Relaxed structures from a DFT study of these cases:
- a single Ru adatom on bare WC(0001), ending in W
- a 2-atom Ru cluster on bare WC(0001), ending in W
- a 3-atom Ru cluster on bare WC(0001), ending in W
- a 4-atom Ru cluster on bare WC(0001), ending in W
- a 5-atom Ru cluster on bare WC(0001), ending in W
- a 6-atom Ru cluster on bare WC(0001), ending in W

They can include metastable forms and reference structures, such as a clean host or a free molecule. Learned potentials proposed many of the starting structures, and made any amorphous part.

A slab (C36RuW48, net moment 0.8 μB), relaxed in r2SCAN+rVV10 with the first 36 atoms held:
85
Lattice="10.0706 0 0 -5.0353 8.7213 0 0 0 27" pbc="T T F"
W 0 0 2
W 5.035 0 2
W 2.518 1.454 2
W 7.553 1.454 2
W 0 2.907 2
W 5.035 2.907 2
W -2.518 4.361 2
W 2.518 4.361 2
W 0 5.814 2
W 5.035 5.814 2
W -2.518 7.268 2
W 2.518 7.268 2
C 1.678 0 3.416
C 6.714 0 3.416
C -0.839 1.454 3.416
C 4.196 1.454 3.416
C 1.678 2.907 3.416
C 6.714 2.907 3.416
C -0.839 4.361 3.416
C 4.196 4.361 3.416
C -3.357 5.814 3.416
C 1.678 5.814 3.416
C -0.839 7.268 3.416
C 4.196 7.268 3.416
W 0 0 4.833
W 5.035 0 4.833
W 2.518 1.454 4.833
W 7.553 1.454 4.833
W 0 2.907 4.833
W 5.035 2.907 4.833
W -2.518 4.361 4.833
W 2.518 4.361 4.833
W 0 5.814 4.833
W 5.035 5.814 4.833
W -2.518 7.268 4.833
W 2.518 7.268 4.833
C 1.679 0.001 6.251
C 6.714 -0.001 6.251
C -0.839 1.454 6.252
C 4.196 1.454 6.252
C 1.679 2.908 6.252
C 6.713 2.907 6.252
C -0.84 4.361 6.251
C 4.196 4.361 6.258
C -3.357 5.814 6.252
C 1.679 5.814 6.252
C -0.839 7.268 6.252
C 4.196 7.268 6.252
W -0.001 0 7.666
W 5.035 0 7.666
W 2.518 1.454 7.671
W 7.553 1.454 7.666
W 0 2.907 7.666
W 5.036 2.907 7.67
W -2.518 4.361 7.671
W 2.517 4.361 7.67
W 0 5.815 7.666
W 5.035 5.815 7.67
W -2.518 7.267 7.666
W 2.518 7.268 7.671
C 1.683 0.008 9.104
C 4.196 1.446 9.094
C -0.839 1.454 9.095
C 1.672 2.903 9.094
C 6.721 2.904 9.094
C -0.848 4.361 9.105
C 4.196 4.361 9.124
C -3.35 5.818 9.094
C 1.672 5.819 9.094
C -0.839 7.268 9.095
C 4.196 7.276 9.094
C 1.683 8.714 9.105
W 0.003 0.007 10.45
W 7.557 1.448 10.451
W 2.516 1.45 10.464
W -0.008 2.907 10.451
W 5.049 2.884 10.503
W -2.514 4.361 10.465
W 2.49 4.361 10.503
W -0.007 5.815 10.451
W 5.049 5.838 10.504
W -2.514 7.274 10.45
W 2.516 7.271 10.465
W 0.004 8.715 10.451
Ru 4.196 4.361 12.293

A slab (C36RuW48), relaxed in RPBE with the first 36 atoms held:
85
Lattice="10.0706 0 0 -5.0353 8.7213 0 0 0 27" pbc="T T F"
W 0 0 2
W 5.035 0 2
W 2.518 1.454 2
W 7.553 1.454 2
W 0 2.907 2
W 5.035 2.907 2
W -2.518 4.361 2
W 2.518 4.361 2
W 0 5.814 2
W 5.035 5.814 2
W -2.518 7.268 2
W 2.518 7.268 2
C 1.678 0 3.416
C 6.714 0 3.416
C -0.839 1.454 3.416
C 4.196 1.454 3.416
C 1.678 2.907 3.416
C 6.714 2.907 3.416
C -0.839 4.361 3.416
C 4.196 4.361 3.416
C -3.357 5.814 3.416
C 1.678 5.814 3.416
C -0.839 7.268 3.416
C 4.196 7.268 3.416
W 0 0 4.833
W 5.035 0 4.833
W 2.518 1.454 4.833
W 7.553 1.454 4.833
W 0 2.907 4.833
W 5.035 2.907 4.833
W -2.518 4.361 4.833
W 2.518 4.361 4.833
W 0 5.814 4.833
W 5.035 5.814 4.833
W -2.518 7.268 4.833
W 2.518 7.268 4.833
C 1.679 0.002 6.271
C -0.839 1.454 6.271
C 4.197 1.454 6.271
C 1.679 2.908 6.271
C 6.713 2.907 6.271
C -0.841 4.361 6.271
C 4.196 4.361 6.276
C -3.358 5.814 6.271
C 1.679 5.814 6.271
C -0.839 7.268 6.271
C 4.197 7.267 6.271
C 1.679 8.72 6.271
W 0 0 7.701
W 5.035 0 7.7
W 2.518 1.455 7.706
W 7.553 1.454 7.701
W 0 2.907 7.701
W 5.035 2.907 7.706
W 2.518 4.361 7.706
W 7.551 4.361 7.706
W 0 5.814 7.7
W 5.035 5.814 7.706
W -2.518 7.268 7.701
W 2.518 7.266 7.706
C 4.198 1.447 9.147
C -0.839 1.454 9.147
C 1.672 2.906 9.147
C 6.718 2.902 9.147
C -3.352 5.819 9.147
C 1.672 5.816 9.147
C -0.839 7.268 9.147
C 4.198 7.274 9.147
C 1.684 0.01 9.157
C -0.85 4.361 9.157
C 4.196 4.361 9.18
C 1.684 8.712 9.157
W 0.005 0.007 10.516
W 7.556 1.446 10.516
W 2.516 1.452 10.531
W -0.008 2.908 10.516
W -2.515 4.361 10.531
W -0.008 5.814 10.516
W -2.514 7.275 10.516
W 2.516 7.27 10.531
W 0.004 8.715 10.516
W 5.047 2.887 10.576
W 2.494 4.361 10.576
W 5.047 5.834 10.576
Ru 4.196 4.361 12.398

A slab (C36RuW48), relaxed in PBEsol with the first 36 atoms held:
85
Lattice="10.0706 0 0 -5.0353 8.7213 0 0 0 27" pbc="T T F"
W 0 0 2
W 5.035 0 2
W 2.518 1.454 2
W 7.553 1.454 2
W 0 2.907 2
W 5.035 2.907 2
W -2.518 4.361 2
W 2.518 4.361 2
W 0 5.814 2
W 5.035 5.814 2
W -2.518 7.268 2
W 2.518 7.268 2
C 1.678 0 3.416
C 6.714 0 3.416
C -0.839 1.454 3.416
C 4.196 1.454 3.416
C 1.678 2.907 3.416
C 6.714 2.907 3.416
C -0.839 4.361 3.416
C 4.196 4.361 3.416
C -3.357 5.814 3.416
C 1.678 5.814 3.416
C -0.839 7.268 3.416
C 4.196 7.268 3.416
W 0 0 4.833
W 5.035 0 4.833
W 2.518 1.454 4.833
W 7.553 1.454 4.833
W 0 2.907 4.833
W 5.035 2.907 4.833
W -2.518 4.361 4.833
W 2.518 4.361 4.833
W 0 5.814 4.833
W 5.035 5.814 4.833
W -2.518 7.268 4.833
W 2.518 7.268 4.833
C 1.679 0.001 6.246
C 6.714 -0.001 6.246
C -0.839 1.454 6.247
C 4.196 1.454 6.247
C 1.679 2.908 6.247
C 6.713 2.907 6.247
C -0.84 4.361 6.246
C -3.357 5.814 6.247
C 1.679 5.814 6.247
C -0.839 7.268 6.247
C 4.196 7.267 6.247
C 4.196 4.361 6.252
W -0.001 0 7.658
W 5.035 0 7.658
W 2.518 1.455 7.662
W 7.553 1.454 7.658
W 0 2.907 7.658
W 5.036 2.906 7.661
W -2.519 4.361 7.663
W 2.517 4.361 7.661
W 0 5.815 7.658
W 5.036 5.815 7.661
W -2.517 7.267 7.658
W 2.518 7.267 7.663
C 1.684 0.009 9.092
C 4.197 1.446 9.082
C -0.839 1.454 9.083
C 1.671 2.905 9.082
C 6.72 2.902 9.082
C -0.85 4.361 9.092
C 4.196 4.361 9.108
C -3.351 5.819 9.082
C 1.671 5.817 9.082
C -0.839 7.268 9.083
C 4.197 7.276 9.082
C 1.684 8.712 9.092
W 0.005 0.007 10.431
W 7.556 1.446 10.431
W 2.517 1.452 10.446
W -0.008 2.908 10.431
W -2.516 4.361 10.445
W -0.008 5.814 10.431
W -2.514 7.276 10.431
W 2.517 7.27 10.445
W 0.005 8.715 10.431
W 5.046 2.888 10.485
W 2.495 4.361 10.485
W 5.046 5.834 10.485
Ru 4.196 4.361 12.258

A slab (C36Ru2W48), relaxed in r2SCAN+rVV10 with the first 36 atoms held:
86
Lattice="10.0706 0 0 -5.0353 8.7213 0 0 0 27" pbc="T T F"
W 0 0 2
W 5.035 0 2
W 2.518 1.454 2
W 7.553 1.454 2
W 0 2.907 2
W 5.035 2.907 2
W -2.518 4.361 2
W 2.518 4.361 2
W 0 5.814 2
W 5.035 5.814 2
W -2.518 7.268 2
W 2.518 7.268 2
C 1.678 0 3.416
C 6.714 0 3.416
C -0.839 1.454 3.416
C 4.196 1.454 3.416
C 1.678 2.907 3.416
C 6.714 2.907 3.416
C -0.839 4.361 3.416
C 4.196 4.361 3.416
C -3.357 5.814 3.416
C 1.678 5.814 3.416
C -0.839 7.268 3.416
C 4.196 7.268 3.416
W 0 0 4.833
W 5.035 0 4.833
W 2.518 1.454 4.833
W 7.553 1.454 4.833
W 0 2.907 4.833
W 5.035 2.907 4.833
W -2.518 4.361 4.833
W 2.518 4.361 4.833
W 0 5.814 4.833
W 5.035 5.814 4.833
W -2.518 7.268 4.833
W 2.518 7.268 4.833
C 4.196 4.361 6.25
C 1.68 0 6.252
C -0.839 1.453 6.251
C 4.196 1.453 6.256
C 1.678 2.907 6.252
C 6.714 2.907 6.256
C -0.841 4.359 6.252
C -3.356 5.815 6.252
C 1.678 5.814 6.25
C -0.839 7.267 6.251
C 4.196 7.269 6.25
C 1.679 8.72 6.251
W 0.005 0.003 7.664
W 2.518 1.455 7.67
W 7.554 1.451 7.673
W 0 2.908 7.67
W 5.034 2.91 7.669
W 2.515 4.364 7.665
W 7.551 4.361 7.67
W -0.005 5.811 7.664
W 5.034 5.818 7.665
W -2.518 7.268 7.67
W 2.517 7.269 7.663
W 0.002 8.719 7.673
C 1.681 0.003 9.096
C -0.831 1.452 9.089
C 4.194 1.461 9.108
C 1.665 2.917 9.097
C 6.708 2.913 9.108
C -0.843 4.359 9.096
C 4.183 4.384 9.08
C -3.358 5.831 9.097
C 1.674 5.814 9.097
C -0.841 7.261 9.089
C 4.199 7.271 9.097
C 1.685 8.712 9.081
W 2.497 4.37 10.45
W 0 5.795 10.445
W 5.038 5.837 10.45
W 2.524 7.256 10.445
W -5.02 8.711 10.445
W 7.592 1.434 10.514
W 2.518 1.484 10.497
W -0.006 2.895 10.467
W 5.006 2.958 10.495
W 7.526 4.375 10.497
W -2.504 7.268 10.467
W -0.001 8.679 10.513
Ru 4.264 1.344 12.304
Ru 6.773 2.793 12.305

A slab (C36Ru2W48), relaxed in RPBE with the first 36 atoms held:
86
Lattice="10.0706 0 0 -5.0353 8.7213 0 0 0 27" pbc="T T F"
W 0 0 2
W 5.035 0 2
W 2.518 1.454 2
W 7.553 1.454 2
W 0 2.907 2
W 5.035 2.907 2
W -2.518 4.361 2
W 2.518 4.361 2
W 0 5.814 2
W 5.035 5.814 2
W -2.518 7.268 2
W 2.518 7.268 2
C 1.678 0 3.416
C 6.714 0 3.416
C -0.839 1.454 3.416
C 4.196 1.454 3.416
C 1.678 2.907 3.416
C 6.714 2.907 3.416
C -0.839 4.361 3.416
C 4.196 4.361 3.416
C -3.357 5.814 3.416
C 1.678 5.814 3.416
C -0.839 7.268 3.416
C 4.196 7.268 3.416
W 0 0 4.833
W 5.035 0 4.833
W 2.518 1.454 4.833
W 7.553 1.454 4.833
W 0 2.907 4.833
W 5.035 2.907 4.833
W -2.518 4.361 4.833
W 2.518 4.361 4.833
W 0 5.814 4.833
W 5.035 5.814 4.833
W -2.518 7.268 4.833
W 2.518 7.268 4.833
C 1.68 0.001 6.271
C 6.714 -0.001 6.269
C -0.839 1.453 6.27
C 4.197 1.454 6.274
C 1.678 2.907 6.271
C 6.713 2.907 6.274
C -0.84 4.36 6.271
C 4.196 4.361 6.269
C -3.356 5.815 6.271
C 1.678 5.814 6.269
C -0.839 7.267 6.27
C 4.197 7.268 6.269
W 0.005 0.002 7.699
W 2.518 1.455 7.705
W 7.554 1.451 7.708
W 0 2.908 7.705
W 5.034 2.91 7.706
W 2.516 4.363 7.7
W 7.552 4.361 7.705
W -0.004 5.811 7.699
W 5.034 5.817 7.7
W -2.518 7.268 7.705
W 2.517 7.269 7.697
W 0.001 8.719 7.708
C 1.68 0.003 9.147
C -0.836 1.451 9.143
C 1.665 2.914 9.149
C -0.843 4.36 9.147
C 4.186 4.378 9.137
C -3.356 5.83 9.149
C 1.675 5.813 9.149
C -0.839 7.264 9.143
C 4.199 7.27 9.149
C 1.683 8.713 9.132
C 4.195 1.46 9.164
C 6.709 2.911 9.164
W -0.005 2.897 10.532
W 2.497 4.37 10.516
W 0 5.8 10.511
W 5.037 5.837 10.516
W -2.507 7.268 10.532
W 2.524 7.258 10.511
W -5.023 8.714 10.511
W 7.582 1.435 10.582
W 2.513 1.477 10.567
W 5.009 2.952 10.569
W 7.535 4.376 10.567
W 0.002 8.687 10.582
Ru 4.236 1.341 12.418
Ru 6.791 2.816 12.418

A slab (C36Ru2W48), relaxed in PBEsol with the first 36 atoms held:
86
Lattice="10.0706 0 0 -5.0353 8.7213 0 0 0 27" pbc="T T F"
W 0 0 2
W 5.035 0 2
W 2.518 1.454 2
W 7.553 1.454 2
W 0 2.907 2
W 5.035 2.907 2
W -2.518 4.361 2
W 2.518 4.361 2
W 0 5.814 2
W 5.035 5.814 2
W -2.518 7.268 2
W 2.518 7.268 2
C 1.678 0 3.416
C 6.714 0 3.416
C -0.839 1.454 3.416
C 4.196 1.454 3.416
C 1.678 2.907 3.416
C 6.714 2.907 3.416
C -0.839 4.361 3.416
C 4.196 4.361 3.416
C -3.357 5.814 3.416
C 1.678 5.814 3.416
C -0.839 7.268 3.416
C 4.196 7.268 3.416
W 0 0 4.833
W 5.035 0 4.833
W 2.518 1.454 4.833
W 7.553 1.454 4.833
W 0 2.907 4.833
W 5.035 2.907 4.833
W -2.518 4.361 4.833
W 2.518 4.361 4.833
W 0 5.814 4.833
W 5.035 5.814 4.833
W -2.518 7.268 4.833
W 2.518 7.268 4.833
C 1.68 0 6.246
C 6.714 -0.001 6.245
C -0.839 1.453 6.246
C 4.196 1.453 6.249
C 1.678 2.907 6.246
C 6.714 2.907 6.249
C -0.84 4.359 6.246
C 4.195 4.362 6.245
C -3.356 5.815 6.246
C 1.678 5.814 6.245
C -0.839 7.267 6.246
C 4.197 7.269 6.245
W 0.005 0.002 7.657
W 2.517 1.455 7.661
W 7.555 1.451 7.662
W 0 2.908 7.662
W 5.033 2.911 7.659
W -2.518 4.362 7.661
W 2.515 4.363 7.658
W -0.004 5.811 7.657
W 5.034 5.818 7.658
W -2.518 7.268 7.662
W 2.518 7.268 7.655
W 0.002 8.718 7.662
C 1.68 0.002 9.084
C -0.834 1.451 9.079
C 4.193 1.459 9.092
C 1.664 2.914 9.085
C 6.71 2.913 9.092
C -0.841 4.36 9.084
C 4.183 4.383 9.07
C -3.355 5.83 9.085
C 1.675 5.813 9.085
C -0.84 7.262 9.079
C 4.199 7.271 9.085
C 1.684 8.711 9.067
W -0.008 2.898 10.447
W 2.495 4.37 10.432
W 0.001 5.799 10.426
W 5.038 5.838 10.432
W -2.506 7.269 10.447
W 2.525 7.256 10.425
W -5.022 8.713 10.426
W 7.578 1.438 10.491
W 2.517 1.474 10.48
W 5.009 2.952 10.471
W 7.535 4.372 10.48
W 0.001 8.691 10.491
Ru 4.253 1.366 12.28
Ru 6.762 2.815 12.28

A slab (C36Ru3W48), relaxed in r2SCAN+rVV10 with the first 36 atoms held:
87
Lattice="10.0706 0 0 -5.0353 8.7213 0 0 0 27" pbc="T T F"
W 0 0 2
W 5.035 0 2
W 2.518 1.454 2
W 7.553 1.454 2
W 0 2.907 2
W 5.035 2.907 2
W -2.518 4.361 2
W 2.518 4.361 2
W 0 5.814 2
W 5.035 5.814 2
W -2.518 7.268 2
W 2.518 7.268 2
C 1.678 0 3.416
C 6.714 0 3.416
C -0.839 1.454 3.416
C 4.196 1.454 3.416
C 1.678 2.907 3.416
C 6.714 2.907 3.416
C -0.839 4.361 3.416
C 4.196 4.361 3.416
C -3.357 5.814 3.416
C 1.678 5.814 3.416
C -0.839 7.268 3.416
C 4.196 7.268 3.416
W 0 0 4.833
W 5.035 0 4.833
W 2.518 1.454 4.833
W 7.553 1.454 4.833
W 0 2.907 4.833
W 5.035 2.907 4.833
W -2.518 4.361 4.833
W 2.518 4.361 4.833
W 0 5.814 4.833
W 5.035 5.814 4.833
W -2.518 7.268 4.833
W 2.518 7.268 4.833
C 6.712 0.003 6.25
C 1.677 2.905 6.25
C -3.354 5.814 6.25
C 4.195 1.455 6.252
C 9.231 1.452 6.252
C 6.713 2.909 6.252
C -0.838 4.361 6.252
C 4.196 4.36 6.252
C 1.678 5.814 6.252
C -0.838 7.268 6.252
C 4.196 7.268 6.252
C -3.358 8.72 6.252
W 0 0 7.67
W 5.034 0.006 7.668
W 2.513 1.45 7.667
W 7.548 1.458 7.668
W -0.001 2.901 7.667
W 5.035 2.907 7.67
W -2.512 4.362 7.668
W 2.515 4.357 7.67
W 0 5.814 7.67
W 5.04 5.814 7.67
W -2.512 7.266 7.668
W 2.515 7.272 7.67
C 6.701 0.022 9.083
C 4.187 1.453 9.102
C 9.222 1.454 9.102
C 1.666 2.886 9.083
C 6.718 2.915 9.102
C -0.835 4.353 9.102
C 4.198 4.358 9.087
C -3.332 5.814 9.083
C 1.675 5.814 9.087
C -0.835 7.276 9.102
C 4.198 7.271 9.087
C -3.352 8.714 9.102
W 5.025 0.023 10.457
W 2.503 1.433 10.457
W 7.537 1.474 10.457
W -0.01 2.884 10.457
W 5.029 2.917 10.481
W 2.496 4.323 10.5
W -2.492 4.364 10.457
W 0.012 5.814 10.481
W 5.079 5.814 10.5
W -2.492 7.265 10.457
W 2.496 7.306 10.5
W 5.029 8.711 10.48
Ru 4.116 4.501 12.39
Ru 1.84 5.815 12.39
Ru 4.115 7.128 12.39

A slab (C36Ru3W48), relaxed in RPBE with the first 36 atoms held:
87
Lattice="10.0706 0 0 -5.0353 8.7213 0 0 0 27" pbc="T T F"
W 0 0 2
W 5.035 0 2
W 2.518 1.454 2
W 7.553 1.454 2
W 0 2.907 2
W 5.035 2.907 2
W -2.518 4.361 2
W 2.518 4.361 2
W 0 5.814 2
W 5.035 5.814 2
W -2.518 7.268 2
W 2.518 7.268 2
C 1.678 0 3.416
C 6.714 0 3.416
C -0.839 1.454 3.416
C 4.196 1.454 3.416
C 1.678 2.907 3.416
C 6.714 2.907 3.416
C -0.839 4.361 3.416
C 4.196 4.361 3.416
C -3.357 5.814 3.416
C 1.678 5.814 3.416
C -0.839 7.268 3.416
C 4.196 7.268 3.416
W 0 0 4.833
W 5.035 0 4.833
W 2.518 1.454 4.833
W 7.553 1.454 4.833
W 0 2.907 4.833
W 5.035 2.907 4.833
W -2.518 4.361 4.833
W 2.518 4.361 4.833
W 0 5.814 4.833
W 5.035 5.814 4.833
W -2.518 7.268 4.833
W 2.518 7.268 4.833
C 1.678 -0.001 6.27
C 6.713 0.002 6.268
C -0.84 1.453 6.27
C 4.196 1.455 6.271
C 1.677 2.905 6.268
C 6.713 2.908 6.27
C -0.838 4.361 6.27
C 4.196 4.361 6.27
C -3.355 5.814 6.268
C 1.679 5.814 6.27
C -0.838 7.268 6.27
C 4.196 7.268 6.27
W 0 0 7.704
W 5.034 0.005 7.702
W 2.514 1.45 7.702
W 7.549 1.457 7.702
W -0.001 2.902 7.702
W 5.035 2.907 7.704
W -2.513 4.362 7.702
W 2.515 4.357 7.707
W 0 5.814 7.704
W 5.039 5.814 7.707
W -2.513 7.266 7.702
W 2.515 7.271 7.707
C 6.704 0.017 9.137
C 1.669 2.89 9.137
C 4.198 4.358 9.142
C -3.337 5.814 9.137
C 1.675 5.814 9.142
C 4.198 7.271 9.142
C 4.189 1.453 9.152
C 9.225 1.454 9.152
C 6.718 2.913 9.152
C -0.837 4.355 9.152
C -0.837 7.274 9.152
C -3.353 8.716 9.152
W 5.025 0.022 10.522
W 2.504 1.434 10.522
W 7.539 1.473 10.522
W -0.01 2.886 10.522
W -2.494 4.363 10.522
W -2.494 7.266 10.522
W 5.032 2.913 10.55
W 2.498 4.326 10.572
W 0.006 5.814 10.55
W 5.075 5.814 10.572
W 2.498 7.302 10.572
W 5.032 8.716 10.55
Ru 4.133 4.47 12.493
Ru 1.804 5.814 12.493
Ru 4.133 7.159 12.493

A slab (C36Ru3W48), relaxed in PBEsol with the first 36 atoms held:
87
Lattice="10.0706 0 0 -5.0353 8.7213 0 0 0 27" pbc="T T F"
W 0 0 2
W 5.035 0 2
W 2.518 1.454 2
W 7.553 1.454 2
W 0 2.907 2
W 5.035 2.907 2
W -2.518 4.361 2
W 2.518 4.361 2
W 0 5.814 2
W 5.035 5.814 2
W -2.518 7.268 2
W 2.518 7.268 2
C 1.678 0 3.416
C 6.714 0 3.416
C -0.839 1.454 3.416
C 4.196 1.454 3.416
C 1.678 2.907 3.416
C 6.714 2.907 3.416
C -0.839 4.361 3.416
C 4.196 4.361 3.416
C -3.357 5.814 3.416
C 1.678 5.814 3.416
C -0.839 7.268 3.416
C 4.196 7.268 3.416
W 0 0 4.833
W 5.035 0 4.833
W 2.518 1.454 4.833
W 7.553 1.454 4.833
W 0 2.907 4.833
W 5.035 2.907 4.833
W -2.518 4.361 4.833
W 2.518 4.361 4.833
W 0 5.814 4.833
W 5.035 5.814 4.833
W -2.518 7.268 4.833
W 2.518 7.268 4.833
C 6.712 0.003 6.244
C 4.195 1.455 6.246
C 9.231 1.453 6.246
C 1.677 2.905 6.244
C 6.713 2.908 6.246
C -0.838 4.361 6.246
C 4.196 4.36 6.245
C -3.354 5.814 6.244
C 1.678 5.814 6.245
C -0.838 7.268 6.246
C 4.196 7.268 6.245
C -3.357 8.72 6.246
W 0.001 0.001 7.661
W 5.034 0.006 7.659
W 2.514 1.45 7.659
W 7.549 1.458 7.659
W -0.001 2.902 7.659
W 5.036 2.906 7.661
W -2.512 4.362 7.659
W 2.515 4.356 7.66
W -0.001 5.814 7.661
W 5.041 5.814 7.66
W -2.512 7.266 7.659
W 2.515 7.273 7.66
C 6.701 0.022 9.071
C 4.189 1.454 9.089
C 9.224 1.454 9.089
C 1.666 2.886 9.071
C 6.718 2.914 9.089
C -0.836 4.354 9.089
C 4.199 4.356 9.069
C -3.332 5.814 9.071
C 1.672 5.814 9.069
C -0.836 7.275 9.089
C 4.199 7.273 9.069
C -3.353 8.715 9.089
W 5.024 0.022 10.438
W 2.504 1.433 10.438
W 7.54 1.474 10.438
W -0.011 2.885 10.438
W -2.493 4.362 10.438
W -2.493 7.267 10.438
W 5.03 2.917 10.466
W 2.498 4.327 10.477
W 0.011 5.814 10.466
W 5.074 5.814 10.477
W 2.498 7.301 10.477
W 5.03 8.712 10.466
Ru 4.118 4.495 12.354
Ru 1.833 5.814 12.354
Ru 4.118 7.134 12.354

A slab (C36Ru4W48, net moment 0.9 μB), relaxed in r2SCAN+rVV10 with the first 36 atoms held:
88
Lattice="10.0706 0 0 -5.0353 8.7213 0 0 0 27" pbc="T T F"
W 0 0 2
W 5.035 0 2
W 2.518 1.454 2
W 7.553 1.454 2
W 0 2.907 2
W 5.035 2.907 2
W -2.518 4.361 2
W 2.518 4.361 2
W 0 5.814 2
W 5.035 5.814 2
W -2.518 7.268 2
W 2.518 7.268 2
C 1.678 0 3.416
C 6.714 0 3.416
C -0.839 1.454 3.416
C 4.196 1.454 3.416
C 1.678 2.907 3.416
C 6.714 2.907 3.416
C -0.839 4.361 3.416
C 4.196 4.361 3.416
C -3.357 5.814 3.416
C 1.678 5.814 3.416
C -0.839 7.268 3.416
C 4.196 7.268 3.416
W 0 0 4.833
W 5.035 0 4.833
W 2.518 1.454 4.833
W 7.553 1.454 4.833
W 0 2.907 4.833
W 5.035 2.907 4.833
W -2.518 4.361 4.833
W 2.518 4.361 4.833
W 0 5.814 4.833
W 5.035 5.814 4.833
W -2.518 7.268 4.833
W 2.518 7.268 4.833
C 1.681 0.002 6.249
C 6.713 2.908 6.248
C -0.839 4.359 6.248
C -3.356 5.816 6.249
C 1.677 5.812 6.246
C 4.195 7.269 6.249
C 6.713 0 6.251
C -0.839 1.453 6.252
C 4.197 1.454 6.251
C 1.677 2.905 6.25
C 4.196 4.36 6.253
C -0.837 7.27 6.251
W 0.002 0 7.672
W 5.035 0.003 7.671
W 2.523 1.451 7.672
W 7.551 1.458 7.671
W 0.001 2.904 7.668
W 5.036 2.91 7.672
W -2.52 4.364 7.666
W 2.511 4.354 7.667
W -0.002 5.811 7.662
W 5.036 5.816 7.664
W -2.51 7.271 7.665
W 2.515 7.264 7.672
C 1.705 0.004 9.087
C -0.838 1.46 9.086
C 4.199 1.46 9.103
C 1.677 2.891 9.092
C 6.706 2.931 9.077
C -0.849 4.363 9.097
C 4.194 4.358 9.105
C -3.339 5.824 9.086
C 1.659 5.799 9.063
C -0.834 7.265 9.095
C 4.199 7.266 9.076
C 1.681 8.718 9.097
W -0.016 5.795 10.445
W -2.487 7.279 10.449
W 5.048 0.004 10.484
W 2.532 1.45 10.468
W 7.534 1.491 10.501
W -0.021 2.895 10.476
W 5.038 2.938 10.498
W 2.485 4.347 10.497
W -2.519 4.381 10.452
W 5.057 5.826 10.48
W 2.492 7.218 10.501
W -4.989 8.72 10.512
Ru 4.066 4.474 12.344
Ru 9.148 1.328 12.394
Ru 4.138 7.34 12.376
Ru 1.873 8.713 12.399

A slab (C36Ru4W48, net moment 0.6 μB), relaxed in r2SCAN+rVV10 with the first 36 atoms held:
88
Lattice="10.0706 0 0 -5.0353 8.7213 0 0 0 27" pbc="T T F"
W 0 0 2
W 5.035 0 2
W 2.518 1.454 2
W 7.553 1.454 2
W 0 2.907 2
W 5.035 2.907 2
W -2.518 4.361 2
W 2.518 4.361 2
W 0 5.814 2
W 5.035 5.814 2
W -2.518 7.268 2
W 2.518 7.268 2
C 1.678 0 3.416
C 6.714 0 3.416
C -0.839 1.454 3.416
C 4.196 1.454 3.416
C 1.678 2.907 3.416
C 6.714 2.907 3.416
C -0.839 4.361 3.416
C 4.196 4.361 3.416
C -3.357 5.814 3.416
C 1.678 5.814 3.416
C -0.839 7.268 3.416
C 4.196 7.268 3.416
W 0 0 4.833
W 5.035 0 4.833
W 2.518 1.454 4.833
W 7.553 1.454 4.833
W 0 2.907 4.833
W 5.035 2.907 4.833
W -2.518 4.361 4.833
W 2.518 4.361 4.833
W 0 5.814 4.833
W 5.035 5.814 4.833
W -2.518 7.268 4.833
W 2.518 7.268 4.833
C -0.838 1.454 6.25
C 6.718 2.907 6.248
C -0.836 4.361 6.25
C 4.194 4.364 6.248
C 1.678 5.815 6.25
C 4.195 7.271 6.25
C 6.713 0 6.25
C 4.193 1.449 6.25
C 1.678 2.907 6.251
C -3.356 5.816 6.253
C -0.841 7.267 6.252
C -3.357 8.72 6.252
W 0 0.003 7.668
W 2.514 1.447 7.672
W 7.557 1.451 7.668
W 0.006 2.911 7.667
W 5.034 2.906 7.658
W -2.511 4.362 7.67
W 2.513 4.363 7.668
W 0.002 5.815 7.668
W 5.032 5.821 7.67
W -2.518 7.267 7.681
W 2.518 7.275 7.667
W -0.004 8.715 7.672
C 4.188 1.44 9.087
C -0.83 1.459 9.099
C 1.677 2.906 9.091
C 6.727 2.905 9.069
C -0.817 4.366 9.085
C 4.188 4.371 9.069
C -3.351 5.824 9.101
C 1.679 5.825 9.099
C -0.84 7.262 9.102
C 4.189 7.29 9.085
C -3.362 8.717 9.103
C 1.678 8.72 9.091
W 5.033 2.904 10.444
W -0.002 0.012 10.454
W 7.571 1.445 10.483
W 2.507 1.455 10.501
W 0.02 2.907 10.456
W -2.495 4.345 10.496
W 2.501 4.373 10.483
W 0.011 5.819 10.454
W 5.01 5.826 10.496
W -2.523 7.259 10.506
W 2.507 7.285 10.456
W 0.007 8.713 10.501
Ru 4.215 1.486 12.357
Ru 6.632 2.947 12.387
Ru 4.271 4.309 12.387
Ru 6.552 5.534 12.431
